Relaxed structures: Fm-3m LaBi(100) on Fd-3m YRh2(100)

5 cells of LaBi(100) on 4 of YRh2(100), with [031] along [011]; the film is strained by +0.9% and +0.9% in the plane and +0.0% along its normal. The learned potential PET-MAD placed the film on the substrate, for up to three pairs of terminations. DFT then relaxed up to 6 Å on each side of the interface, with the rest of the substrate held and the rest of the film rigid, and the same atoms of each slab alone.

The interface (20 Bi, 20 La, 56 Rh and 28 Y atoms), relaxed in r2SCAN+rVV10:
124
Lattice="10.581 0 0 0 10.581 0 0 0 38.4" pbc="T T F"
Y 0.003 2.637 7.158
Y 5.293 2.637 7.158
Y 0.003 7.928 7.158
Y 5.293 7.928 7.158
Rh 2.649 4.029 7.946
Rh 7.94 4.029 7.946
Rh 2.649 9.32 7.946
Rh 7.94 9.32 7.946
Rh 2.646 1.247 7.952
Rh 7.937 1.247 7.952
Rh 2.646 6.537 7.952
Rh 7.937 6.537 7.952
Y 5.286 5.283 9.019
Y 10.577 5.283 9.019
Y 5.286 10.573 9.019
Y 10.577 10.573 9.019
Rh 1.324 2.642 9.73
Rh 3.952 2.642 9.741
Rh 6.615 2.642 9.73
Rh 9.242 2.642 9.741
Rh 1.324 7.932 9.73
Rh 3.952 7.932 9.741
Rh 6.615 7.932 9.73
Rh 9.242 7.932 9.741
Y 2.644 0.001 10.769
Y 7.934 0.001 10.769
Y 2.644 5.291 10.769
Y 7.934 5.291 10.769
Rh 0.001 1.328 11.651
Rh 5.292 1.328 11.651
Rh 0.001 3.951 11.654
Rh 5.291 3.951 11.654
Rh 0.001 6.619 11.651
Rh 5.292 6.619 11.651
Rh 0.001 9.241 11.654
Rh 5.291 9.241 11.654
Y 2.645 2.645 12.602
Y 7.936 2.645 12.602
Y 2.645 7.936 12.602
Y 7.936 7.936 12.602
Rh 1.323 0 13.537
Rh 3.968 0 13.537
Rh 6.613 0 13.537
Rh 9.258 0 13.537
Rh 1.323 5.29 13.537
Rh 3.968 5.29 13.537
Rh 6.613 5.29 13.537
Rh 9.258 5.29 13.537
Y 5.293 2.644 14.51
Y 10.576 2.642 14.494
Y 0.002 7.94 14.507
Y 5.287 7.938 14.528
Rh 2.631 1.285 15.438
Rh 7.938 1.326 15.409
Rh 2.614 3.961 15.375
Rh 7.946 3.992 15.429
Rh 2.643 6.57 15.409
Rh 7.954 6.618 15.398
Rh 2.631 9.247 15.425
Rh 7.924 9.307 15.416
Y 10.576 0.003 16.347
Y 0.013 5.298 16.332
Y 5.275 0.001 16.376
Y 5.271 5.29 16.371
Rh 3.912 2.659 17.225
Rh 6.635 7.909 17.227
Rh 9.228 8.078 17.243
Rh 9.261 2.629 17.27
Rh 1.331 2.652 17.254
Rh 6.593 2.691 17.264
Rh 1.295 7.804 17.269
Rh 3.978 7.871 17.256
Y 7.944 5.368 18.249
Y 7.914 0.178 18.341
Y 2.663 10.238 18.302
Y 2.636 5.33 18.36
Rh 5.099 1.356 19.022
Rh 0.049 3.992 19.048
Rh 5.38 9.328 19.006
Rh 0.074 1.321 19.087
Rh 5.278 3.969 19.075
Rh 5.358 6.595 19.095
Rh 10.356 6.649 19.122
Rh 0.029 9.296 19.1
La 2.92 1.911 20.953
Bi 8.084 6.837 21.128
La 6.943 3.629 21.238
Bi 6.226 0.424 21.299
Bi 3.888 5.016 21.293
Bi 1.882 9.223 21.273
Bi 10.193 2.69 21.37
La 0.666 5.962 21.446
La 4.935 8.063 21.414
La 9.342 9.923 21.483
Bi 2.845 1.688 24.524
La 5.973 0.598 24.624
La 10.256 2.712 24.645
Bi 7.059 3.743 24.604
La 3.907 4.816 24.627
La 8.109 6.909 24.586
La 1.783 9.107 24.617
Bi 0.72 5.899 24.703
Bi 4.943 8.001 24.698
Bi 9.17 10.116 24.703
Bi 6.004 0.595 27.901
Bi 10.236 2.711 27.901
Bi 3.888 4.827 27.901
Bi 8.12 6.944 27.901
Bi 1.772 9.06 27.901
La 2.833 1.656 27.968
La 7.065 3.773 27.968
La 0.717 5.889 27.968
La 4.949 8.005 27.968
La 9.181 10.121 27.968
La 6.003 0.6 31.102
La 10.236 2.716 31.102
La 3.887 4.832 31.102
La 8.119 6.949 31.102
La 1.771 9.065 31.102
Bi 2.833 1.656 31.25
Bi 7.065 3.772 31.25
Bi 0.716 5.888 31.25
Bi 4.949 8.005 31.25
Bi 9.181 10.121 31.25

The strained slab of Fm-3m LaBi(100) alone (20 Bi and 20 La atoms), relaxed in r2SCAN+rVV10:
40
Lattice="10.581 0 0 0 10.581 0 0 0 23.04" pbc="T T F"
Bi 5.904 0.609 6.523
Bi 10.136 2.725 6.523
Bi 3.787 4.841 6.523
Bi 8.02 6.957 6.523
Bi 1.671 9.074 6.523
La 2.729 1.667 6.684
La 6.962 3.783 6.684
La 0.613 5.899 6.684
La 4.846 8.015 6.684
La 9.078 10.132 6.684
La 5.906 0.607 9.851
Bi 2.732 1.664 9.914
La 10.139 2.723 9.851
Bi 6.965 3.78 9.914
La 3.791 4.838 9.851
Bi 0.616 5.897 9.914
La 8.023 6.954 9.851
Bi 4.848 8.013 9.914
La 1.674 9.071 9.851
Bi 9.081 10.129 9.914
Bi 5.91 0.6 13.156
La 2.739 1.661 13.223
Bi 10.143 2.716 13.156
La 6.971 3.777 13.223
Bi 3.794 4.832 13.156
La 0.623 5.893 13.223
Bi 8.026 6.948 13.156
La 4.855 8.01 13.223
Bi 1.678 9.065 13.156
La 9.088 10.126 13.223
La 5.909 0.605 16.357
La 10.142 2.721 16.357
La 3.793 4.837 16.357
La 8.026 6.953 16.357
La 1.677 9.069 16.357
Bi 2.739 1.661 16.504
Bi 6.971 3.777 16.504
Bi 0.623 5.893 16.504
Bi 4.855 8.009 16.504
Bi 9.087 10.125 16.504

The interface (20 Bi, 20 La, 56 Rh and 28 Y atoms), relaxed in r2SCAN+rVV10:
124
Lattice="10.581 0 0 0 10.581 0 0 0 38.4" pbc="T T F"
Rh 2.652 0.912 7.037
Rh 7.942 0.912 7.037
Rh 2.652 6.203 7.037
Rh 7.942 6.203 7.037
Y 0 5.227 7.57
Y 5.291 5.227 7.57
Y 0 10.517 7.57
Y 5.291 10.517 7.57
Rh 1.347 2.609 8.54
Rh 3.945 2.609 8.543
Rh 6.637 2.609 8.54
Rh 9.235 2.609 8.543
Rh 1.347 7.899 8.54
Rh 3.945 7.899 8.543
Rh 6.637 7.899 8.54
Rh 9.235 7.899 8.543
Y 2.647 5.191 9.503
Y 7.937 5.191 9.503
Y 2.647 10.482 9.503
Y 7.937 10.482 9.503
Rh 0 1.312 10.337
Rh 5.291 1.312 10.337
Rh 0 6.603 10.337
Rh 5.291 6.603 10.337
Rh 0.003 3.972 10.357
Rh 5.294 3.972 10.357
Rh 0.003 9.262 10.357
Rh 5.294 9.262 10.357
Y 2.645 2.593 11.307
Y 7.935 2.593 11.307
Y 2.645 7.883 11.307
Y 7.935 7.883 11.307
Rh 1.323 0 12.254
Rh 3.968 0 12.254
Rh 6.613 0 12.254
Rh 9.258 0 12.254
Rh 1.323 5.29 12.254
Rh 3.968 5.29 12.254
Rh 6.613 5.29 12.254
Rh 9.258 5.29 12.254
Y 0 2.645 13.189
Y 5.29 2.645 13.189
Y 0 7.936 13.189
Y 5.29 7.936 13.189
Rh 2.67 1.33 14.114
Rh 7.9 1.309 14.134
Rh 7.889 3.949 14.124
Rh 2.656 3.986 14.13
Rh 2.631 6.619 14.106
Rh 7.94 6.589 14.145
Rh 7.917 9.235 14.112
Rh 2.692 9.268 14.111
Y 0.045 0.006 15.044
Y 5.259 5.285 15.075
Y 10.553 5.293 15.094
Y 5.336 10.565 15.058
Rh 1.269 2.664 15.917
Rh 1.336 7.951 15.928
Rh 9.199 2.619 16
Rh 3.944 2.658 16.02
Rh 3.977 7.904 16.003
Rh 6.606 7.905 16.011
Rh 9.273 7.945 15.993
Rh 6.557 2.64 16.058
Y 2.744 0.033 16.841
Y 8.024 10.566 16.829
Y 7.832 5.261 16.908
Y 2.655 5.386 16.903
Rh 0.046 1.31 17.812
Rh 10.481 3.984 17.771
Rh 0.142 6.619 17.834
Rh 5.364 9.25 17.817
Rh 0.143 9.355 17.804
Rh 5.253 1.255 17.928
Rh 5.267 6.637 17.939
Rh 5.2 3.921 17.951
Y 2.409 2.799 18.595
Y 8.364 7.991 18.677
Y 7.929 2.568 18.764
Y 2.535 8.01 18.775
Rh 2.018 0.173 19.526
Rh 8.927 5.34 19.535
Rh 6.984 10.348 19.495
Rh 1.212 5.236 19.826
Bi 6.187 5.187 20.203
La 4.829 1.575 20.873
La 0.177 10.336 21.253
Bi 10.063 7.203 21.406
La 6.629 8.407 21.447
La 3.001 5.807 21.462
Bi 3.455 9.197 21.521
Bi 1.78 2.753 21.575
Bi 7.912 1.142 21.676
La 9.376 4.06 21.735
Bi 4.75 1.821 24.718
La 1.618 2.829 24.844
Bi 2.642 6.018 24.807
La 10.028 7.128 24.78
Bi 6.809 8.136 24.767
La 3.627 9.251 24.786
Bi 0.463 10.282 24.783
La 7.877 0.745 24.86
Bi 8.965 3.941 24.918
La 5.802 4.955 24.87
Bi 7.898 0.747 28.085
Bi 1.55 2.863 28.085
Bi 5.782 4.98 28.085
Bi 10.014 7.096 28.085
Bi 3.666 9.212 28.085
La 4.727 1.808 28.152
La 8.96 3.925 28.152
La 2.611 6.041 28.152
La 6.843 8.157 28.152
La 0.495 10.273 28.152
La 7.897 0.752 31.286
La 1.549 2.869 31.286
La 5.781 4.985 31.286
La 10.014 7.101 31.286
La 3.665 9.217 31.286
Bi 4.727 1.808 31.434
Bi 8.959 3.924 31.434
Bi 2.611 6.04 31.434
Bi 6.843 8.157 31.434
Bi 0.494 10.273 31.434

The interface (20 Bi, 20 La, 56 Rh and 28 Y atoms), relaxed in r2SCAN+rVV10:
124
Lattice="10.581 0 0 0 10.581 0 0 0 38.4" pbc="T T F"
Rh 2.646 1.284 7.208
Rh 7.936 1.284 7.208
Rh 2.646 3.994 7.208
Rh 7.936 3.994 7.208
Rh 2.646 6.574 7.208
Rh 7.936 6.574 7.208
Rh 2.646 9.285 7.208
Rh 7.936 9.285 7.208
Y 5.286 0.002 7.813
Y 10.576 0.002 7.813
Y 5.286 5.292 7.813
Y 10.576 5.292 7.813
Rh 1.294 2.643 8.93
Rh 3.992 2.645 8.936
Rh 6.585 2.643 8.93
Rh 9.283 2.645 8.936
Rh 1.294 7.934 8.93
Rh 3.992 7.935 8.936
Rh 6.585 7.934 8.93
Rh 9.283 7.935 8.936
Y 2.644 0 9.811
Y 7.935 0 9.811
Y 2.644 5.29 9.811
Y 7.935 5.29 9.811
Rh 5.289 1.293 10.767
Rh 10.579 1.293 10.767
Rh 0.001 3.995 10.766
Rh 5.291 3.995 10.766
Rh 5.289 6.584 10.767
Rh 10.579 6.584 10.767
Rh 0.001 9.285 10.766
Rh 5.291 9.285 10.766
Y 2.644 2.646 11.682
Y 7.934 2.646 11.682
Y 2.644 7.936 11.682
Y 7.934 7.936 11.682
Rh 1.323 0 12.655
Rh 3.968 0 12.655
Rh 6.613 0 12.655
Rh 9.258 0 12.655
Rh 1.323 5.29 12.655
Rh 3.968 5.29 12.655
Rh 6.613 5.29 12.655
Rh 9.258 5.29 12.655
Y 0 2.645 13.59
Y 5.29 2.645 13.59
Y 0 7.936 13.59
Y 5.29 7.936 13.59
Rh 7.915 1.269 14.538
Rh 2.667 1.378 14.515
Rh 7.91 3.913 14.511
Rh 2.662 4.022 14.537
Rh 7.912 6.558 14.526
Rh 2.652 6.671 14.507
Rh 7.937 9.2 14.513
Rh 2.668 9.316 14.527
Y 5.255 5.301 15.442
Y 10.579 5.293 15.437
Y 0.001 10.569 15.435
Y 5.327 10.571 15.443
Rh 6.578 2.564 16.445
Rh 9.271 2.564 16.38
Rh 1.301 2.729 16.387
Rh 3.993 2.732 16.45
Rh 9.279 7.826 16.37
Rh 6.598 7.857 16.447
Rh 1.32 8.022 16.364
Rh 4.001 8.011 16.43
Y 2.706 0.141 17.141
Y 7.871 5.15 17.145
Y 2.647 5.482 17.204
Y 7.938 10.373 17.202
Rh 0.148 1.268 18.242
Rh 10.404 4.016 18.259
Rh 0.121 6.535 18.3
Rh 10.502 9.335 18.282
Rh 5.213 1.284 18.385
Rh 5.353 4.012 18.397
Rh 5.119 6.607 18.359
Rh 5.476 9.269 18.364
Y 7.947 2.488 18.882
Y 2.609 2.777 18.893
Y 8.2 7.655 18.908
Y 2.464 8.205 18.889
Bi 6.493 5.669 20.741
Bi 4.023 10.266 20.715
La 0.7 0.53 21.013
La 9.814 4.699 21.03
Bi 0.039 7.888 21.083
La 5.277 2.661 21.332
La 7.105 9.304 21.332
La 3.331 6.521 21.389
Bi 8.348 1.657 21.697
Bi 2.166 3.573 21.707
Bi 1.03 0.47 24.579
Bi 9.498 4.77 24.588
La 6.365 5.776 24.595
Bi 3.185 6.87 24.618
La 10.552 7.91 24.551
Bi 7.343 8.959 24.593
La 4.166 10.06 24.601
Bi 5.266 2.626 24.686
La 8.455 1.581 24.772
La 2.075 3.658 24.78
Bi 8.438 1.562 27.918
Bi 2.09 3.678 27.918
Bi 6.322 5.795 27.918
Bi 10.554 7.911 27.918
Bi 4.206 10.027 27.918
La 1.034 0.507 27.985
La 5.267 2.624 27.985
La 9.499 4.74 27.985
La 3.151 6.856 27.985
La 7.383 8.972 27.985
La 8.437 1.567 31.119
La 2.089 3.683 31.119
La 6.321 5.8 31.119
La 10.553 7.916 31.119
La 4.205 10.032 31.119
Bi 1.034 0.507 31.267
Bi 5.267 2.623 31.267
Bi 9.499 4.739 31.267
Bi 3.15 6.856 31.267
Bi 7.383 8.972 31.267
